Relaxed surfaces of O13Zn4Se3 (F-43c)

Miller indices refer to the conventional cell with roughly a = 15.5 Å. A slab's termination, or an adsorbate's site, needn't be the most stable one. Unless it was free, the lattice is the bulk crystal's, which may come from another functional.

A (110) slab (52 O, 12 Se and 16 Zn atoms), relaxed in r2SCAN with the first 32 atoms held:
80
Lattice="10.9343 0 0 0 15.4634 0 0 0 24.9015" pbc="T T F"
O 9.762 4.815 10.63
O 1.172 12.547 10.63
O 0 0 11.292
Se 0 3.866 11.292
Zn 1.607 6.596 11.292
Zn 9.328 6.596 11.292
O 0 7.732 11.292
Se 0 11.598 11.292
Zn 1.607 14.327 11.292
Zn 9.328 14.327 11.292
O 1.172 4.815 11.955
O 9.762 12.547 11.955
O 2.979 7.371 12.437
O 7.955 15.103 12.437
O 10.272 2.916 12.464
O 0.662 10.648 12.464
Zn 0 1.136 12.899
Zn 0 8.868 12.899
O 8.617 6.435 13.1
O 2.317 14.166 13.1
O 1.807 1.297 13.609
O 9.127 9.029 13.609
O 4.322 0.36 13.78
O 6.612 8.092 13.78
Se 2.734 0 14.026
Se 8.201 0 14.026
Se 2.734 7.732 14.026
Se 8.201 7.732 14.026
O 9.789 0.36 14.272
O 1.145 8.092 14.272
O 7.274 1.297 14.442
O 3.66 9.029 14.442
O 7.128 0.263 7.546
O 3.806 7.994 7.546
O 8.096 6.142 7.627
O 2.838 13.874 7.627
O 3.624 0.991 7.917
O 7.311 8.723 7.917
O 1.049 0.383 8.223
O 9.886 8.115 8.223
Zn 5.377 0.773 8.353
Se 8.365 7.492 8.428
Zn 5.558 8.505 8.353
Se 2.569 15.224 8.428
Se 7.89 0.418 9.021
O 9.124 1.498 9.027
Se 3.044 8.15 9.021
O 1.81 9.23 9.027
O 2.488 6.689 9.546
O 8.446 14.421 9.546
Zn 0.026 1.131 9.675
Zn 10.909 8.863 9.675
O 6.58 0.968 9.902
O 4.355 8.7 9.902
O 0.68 2.92 10.129
O 8.054 7.392 10.068
O 10.254 10.651 10.129
O 2.88 15.124 10.068
O 3.003 6.378 14.942
O 7.931 14.109 14.942
Zn 5.462 1.17 15.266
Zn 5.472 8.901 15.266
O 8.481 7.311 15.607
O 2.454 15.042 15.607
O 5.209 3.036 15.651
O 5.726 10.767 15.651
Zn 4.149 6.228 16.439
Zn 6.785 13.96 16.439
Zn 7.036 6.385 16.486
O 5.527 7.458 16.494
Zn 3.899 14.117 16.486
O 5.408 15.189 16.494
O 6.992 4.571 16.95
O 3.942 12.303 16.95
Se 5.597 3.645 17.155
Se 5.338 11.377 17.155
O 4.339 4.697 17.518
O 6.595 12.429 17.518
O 5.806 2.529 18.269
O 5.129 10.261 18.269

A (100) slab (52 O, 12 Se and 16 Zn atoms), relaxed in r2SCAN:
80
Lattice="10.9343 0 0 0 10.9343 0 0 0 29.4034" pbc="T T F"
Se 5.467 5.467 6.894
O 0.159 0.655 7.88
O 6.086 4.264 7.884
O 4.848 6.67 7.884
O 10.775 10.279 7.88
O 9.133 2.34 9.547
O 3.72 3.097 9.475
O 7.214 7.837 9.475
O 1.802 8.594 9.547
Zn 10.907 1.509 9.608
Zn 0.027 9.425 9.608
Zn 5.502 3.863 9.695
Zn 5.433 7.071 9.695
O 1.163 2.922 10.249
O 9.771 8.012 10.249
O 6.628 2.505 10.507
O 4.306 8.429 10.507
Se 2.724 2.697 10.727
Se 8.21 8.237 10.727
O 5.467 5.467 10.829
O 0 0 10.879
Se 8.223 2.75 10.854
Se 2.712 8.184 10.854
O 2.963 1.12 11.14
O 7.971 9.814 11.14
O 8.467 4.341 11.207
O 2.467 6.593 11.207
Zn 3.844 5.432 11.948
Zn 7.09 5.502 11.948
Zn 9.326 0.006 11.985
O 3.06 3.65 12.028
O 7.875 7.284 12.028
Zn 1.608 10.928 11.985
O 8.635 1.824 12.151
O 2.299 9.11 12.151
O 6.664 4.849 13.731
O 4.271 6.085 13.731
O 1.199 0.624 13.783
O 9.735 10.31 13.783
Se 0 0 14.723
Se 5.467 5.467 14.68
O 4.843 4.268 15.621
O 6.091 6.666 15.621
O 10.316 1.197 15.672
O 0.618 9.738 15.672
O 7.291 3.168 17.252
O 3.643 7.766 17.252
O 1.817 2.407 17.376
Zn 5.473 3.859 17.419
Zn 5.461 7.075 17.419
O 9.117 8.527 17.376
Zn 0.035 1.623 17.455
Zn 10.899 9.311 17.455
O 9.808 3 18.196
O 1.126 7.934 18.196
O 4.347 2.504 18.263
O 6.588 8.43 18.263
Se 8.217 2.755 18.55
O 5.467 5.467 18.524
Se 2.717 8.179 18.55
O 0 0 18.575
Se 2.77 2.743 18.677
Se 8.164 8.191 18.677
O 7.972 1.161 18.897
O 2.962 9.773 18.897
O 2.545 4.304 19.154
O 8.389 6.631 19.154
Zn 9.33 0.035 19.708
Zn 1.604 10.9 19.708
Zn 6.976 5.44 19.795
Zn 3.958 5.494 19.795
O 2.37 1.747 19.929
O 7.807 3.666 19.856
O 3.127 7.269 19.856
O 8.564 9.187 19.929
O 9.731 0.619 21.519
O 4.812 5.308 21.524
O 6.123 5.626 21.524
O 1.203 10.316 21.519
Se 0 0 22.509

A (110) slab (52 O, 12 Se and 16 Zn atoms), relaxed in r2SCAN with the first 32 atoms held:
80
Lattice="10.9343 0 0 0 15.4634 0 0 0 27.2185" pbc="T T F"
O 9.127 1.297 11.292
O 1.807 9.029 11.292
O 2.317 6.435 11.802
O 8.617 14.166 11.802
Zn 0 1.136 12.002
Zn 0 8.868 12.002
O 0.662 2.916 12.437
O 10.272 10.648 12.437
O 7.955 7.371 12.464
O 2.979 15.103 12.464
O 9.762 4.815 12.947
O 1.172 12.547 12.947
O 0 0 13.609
Se 0 3.866 13.609
Zn 1.607 6.596 13.609
Zn 9.328 6.596 13.609
O 0 7.732 13.609
Se 0 11.598 13.609
Zn 1.607 14.327 13.609
Zn 9.328 14.327 13.609
O 1.172 4.815 14.272
O 9.762 12.547 14.272
O 10.272 2.916 14.781
O 2.979 7.371 14.754
O 0.662 10.648 14.781
O 7.955 15.103 14.754
Zn 0 1.136 15.216
Zn 0 8.868 15.216
O 8.617 6.435 15.417
O 2.317 14.166 15.417
O 1.807 1.297 15.926
O 9.127 9.029 15.926
O 5.029 1.853 7.321
O 6.481 4.137 7.63
Se 5.233 3.153 8.208
O 3.828 4.106 8.22
Zn 3.84 5.909 8.651
O 5.48 6.816 8.66
Zn 6.889 5.571 8.752
O 2.647 7.296 9.326
O 7.282 -0.001 9.732
O 5.657 2.88 9.793
Zn 5.594 8.144 9.926
O 8.157 6.078 10.073
O 2.767 13.713 10.116
O 3.69 0.811 10.197
O 7.383 8.704 10.222
Zn 5.544 0.995 10.428
O 1.12 0.339 10.649
O 9.908 7.96 10.628
Se 2.638 15.14 10.819
Se 8.348 7.522 10.864
Se 2.745 7.747 10.922
Se 7.956 0.131 11.229
O 4.286 8.254 11.267
O 6.638 0.644 12.104
O 6.638 8.375 15.115
O 4.286 0.522 15.951
Se 7.956 7.862 15.99
Se 2.745 0.015 16.297
Se 2.638 7.408 16.399
Se 8.348 15.254 16.354
O 9.908 0.229 16.59
O 1.12 8.071 16.57
Zn 5.544 8.727 16.79
O 7.383 0.972 16.996
O 3.69 8.542 17.022
O 2.767 5.982 17.103
O 8.157 13.81 17.146
Zn 5.594 0.413 17.293
O 5.657 10.612 17.426
O 7.282 7.731 17.487
O 2.647 15.027 17.893
Zn 6.889 13.302 18.467
Zn 3.84 13.641 18.568
O 5.48 14.548 18.559
Se 5.233 10.885 19.01
O 3.828 11.837 18.998
O 6.481 11.868 19.588
O 5.029 9.585 19.898

A (331) slab (78 O, 18 Se and 24 Zn atoms), relaxed in r2SCAN with the first 53 atoms held:
120
Lattice="10.9343 0 0 5.4671 23.8307 0 0 0 27.1347" pbc="T T F"
O 13.422 18.2 11.296
Se 2.734 10.661 11.441
Se 8.201 10.661 11.441
Se 5.467 22.576 11.441
O 3.66 12.019 11.548
O 12.079 11.068 11.597
O 7.955 2.42 11.751
Zn 10.934 3.983 11.857
O 15.229 23.653 11.867
Zn 5.467 12.025 12.277
O 6.13 13.858 12.291
O 5.467 18.814 12.327
O 4.295 15.823 12.352
O 1.807 4.303 12.511
O 2.317 1.661 12.61
O 3.15 9.611 12.64
Zn 7.074 17.708 12.588
Zn 14.795 17.708 12.588
O 6.13 21.921 12.799
O 4.322 3.43 12.892
O 8.447 10.675 13.07
Se 2.734 3.136 13.214
Se 8.201 3.136 13.214
Se 5.467 15.051 13.214
O 7.274 4.494 13.322
O 9.789 3.543 13.371
O 8.447 18.726 13.524
O 6.639 16.127 13.641
Zn 5.467 20.288 13.631
Zn 5.467 4.5 14.05
O 4.805 6.332 14.065
O 6.639 8.298 14.125
O 5.467 11.288 14.101
O 14.594 20.608 14.285
O 7.784 2.086 14.413
Zn 3.86 10.182 14.362
Zn 7.074 10.182 14.362
O 14.084 17.966 14.384
O 4.805 14.396 14.573
O 12.079 19.735 14.666
O 2.488 3.149 14.843
Se 5.467 7.525 14.988
Se 8.201 19.441 14.988
Se 13.668 19.441 14.988
O 6.612 19.848 15.145
O 9.127 20.799 15.096
O 13.422 11.2 15.298
O 4.295 8.602 15.415
Zn 5.467 12.763 15.404
Zn 10.934 20.805 15.824
O 11.597 22.638 15.839
O 4.295 0.772 15.899
O 5.467 3.763 15.875
O 10.86 12.088 6.594
O 11.842 14.664 7.117
Se 10.826 13.4 7.485
O 9.265 14.021 7.617
O 8.074 17.245 8.173
O 11.289 4.652 8.415
Zn 9.185 15.69 8.495
O 9.824 6.909 8.73
O 12.577 18.56 8.828
Zn 12.192 15.202 9.031
O 10.991 9.789 9.084
O 11.385 13.166 9.102
Se 11.064 5.939 9.322
O 4.293 18.43 9.294
O 6.827 19.406 9.276
O 12.468 6.883 9.362
Zn 12.502 8.745 9.368
O 13.792 16.196 9.442
Zn 9.606 8.617 9.48
O 10.653 16.184 9.543
Se 7.965 18.261 9.486
Zn 10.899 18.017 9.556
Se 13.772 17.83 9.717
O 9.384 19.112 9.66
O 2.99 9.905 9.984
Zn 10.983 11.449 9.988
O 15.728 21.419 10.477
O 10.946 2.505 10.594
Zn 5.336 19.554 10.559
O 6.647 23.346 10.564
O 9.18 11.753 10.707
O 7.689 17.264 10.765
O 10.64 5.66 10.904
O 8.415 9.125 10.854
Zn 1.399 1.373 11.001
Zn 9.47 1.535 11.084
O 6.638 11.044 11.086
O 9.821 12.603 15.227
O 7.965 10.706 16.02
O 7.274 13.292 15.953
Zn 3.873 2.606 16.174
Zn 7.011 2.558 16.169
Se 8.518 12.25 16.196
O 8.653 18.437 16.154
O 6.149 6.874 16.329
O 8.39 3.87 16.618
O 13.85 19.451 16.579
Se 2.799 11.761 16.844
Se 10.872 23.763 16.842
O 4.369 12.283 16.915
Zn 10.993 12.823 16.857
O 12.78 13.164 16.944
O 1.379 5.025 17.109
O 6.595 1.044 17.232
Zn 5.563 5.196 17.211
O 9.26 12.445 17.681
O 3.188 3.135 17.927
O 9.424 6.038 17.881
O 3.879 5.713 18.04
O 13.326 10.732 17.991
Se 8.492 4.674 18.057
O 10.227 23.055 18.118
Se 2.61 4.667 18.15
O 6.955 4.964 18.582
Zn 10.993 5.073 18.706
O 9.435 3.836 19.135
O 1.804 4.815 19.603

A (111) slab (52 O, 12 Se and 16 Zn atoms), relaxed in r2SCAN with the first 40 atoms held:
80
Lattice="10.9343 0 0 -5.4671 9.4694 0 0 0 31.0689" pbc="T T F"
O 5.467 3.156 11.434
Zn 3.86 2.229 12.09
Zn 7.074 2.229 12.09
Zn 5.467 5.012 12.09
O 4.295 0.393 12.577
O 8.447 3.523 12.577
O 3.66 5.553 12.577
O 1.145 4.887 13.257
O -1.807 6.034 13.257
O 0.662 8.017 13.257
Se 5.467 0 13.666
O 6.639 1.158 13.658
O 3.15 3.141 13.658
Se -2.734 4.735 13.666
Se 2.734 4.735 13.666
O 6.612 5.171 13.658
Zn 0 6.313 13.93
O -2.317 4.21 15.171
O 2.979 5.358 15.171
O -0.662 9.371 15.171
O 0 6.313 15.898
Zn -1.607 5.385 16.554
Zn 1.607 5.385 16.554
Zn 0 8.168 16.554
O 1.172 3.549 17.041
O -2.979 6.68 17.041
O 1.807 8.71 17.041
O -0.662 1.704 17.721
O 4.322 8.043 17.721
O -3.66 9.191 17.721
Se 0 3.156 18.13
O -1.172 4.314 18.122
O 2.317 6.297 18.122
Se -2.734 7.891 18.13
Se 2.734 7.891 18.13
O -1.145 8.327 18.122
Zn 0 0 18.394
O 0.662 3.058 19.635
O -3.15 7.367 19.635
O 2.488 8.514 19.635
O 8.68 0.845 8.192
O 1.859 1.53 8.192
O 5.863 7.095 8.192
O 4.601 1.549 8.763
O 7.292 3.21 8.763
O 4.508 4.71 8.763
Se 3.086 1.074 9.201
Se 8.461 2.135 9.201
Se 4.854 6.26 9.201
O -1.038 2.951 9.427
O 3.43 7.095 9.427
O -2.393 8.892 9.427
Zn 5.467 3.156 9.49
Zn 0.458 1.75 9.675
Zn -4.181 8.198 9.675
Zn 3.723 8.991 9.675
O 0 0 10.189
O 8.02 1.287 10.605
O 2.572 1.881 10.605
O 5.81 6.302 10.605
O 0 0 20.377
O 6.657 1.854 20.833
O 3.744 2.778 20.833
O 6.001 4.838 20.833
Zn 0.069 1.848 21.098
Zn -3.902 8.486 21.098
Zn 3.832 8.606 21.098
O 3.085 0.17 21.326
O 9.244 2.587 21.326
O 4.072 6.712 21.326
Se 3.1 1.721 21.92
Se 7.894 1.825 21.92
Se 5.407 5.924 21.92
Zn 5.467 3.156 22.077
O 8.375 0.291 22.351
O 1.532 2.071 22.351
O 6.495 7.108 22.351
O 4.162 1.876 23.166
O 7.228 2.666 23.166
O 5.011 4.927 23.166
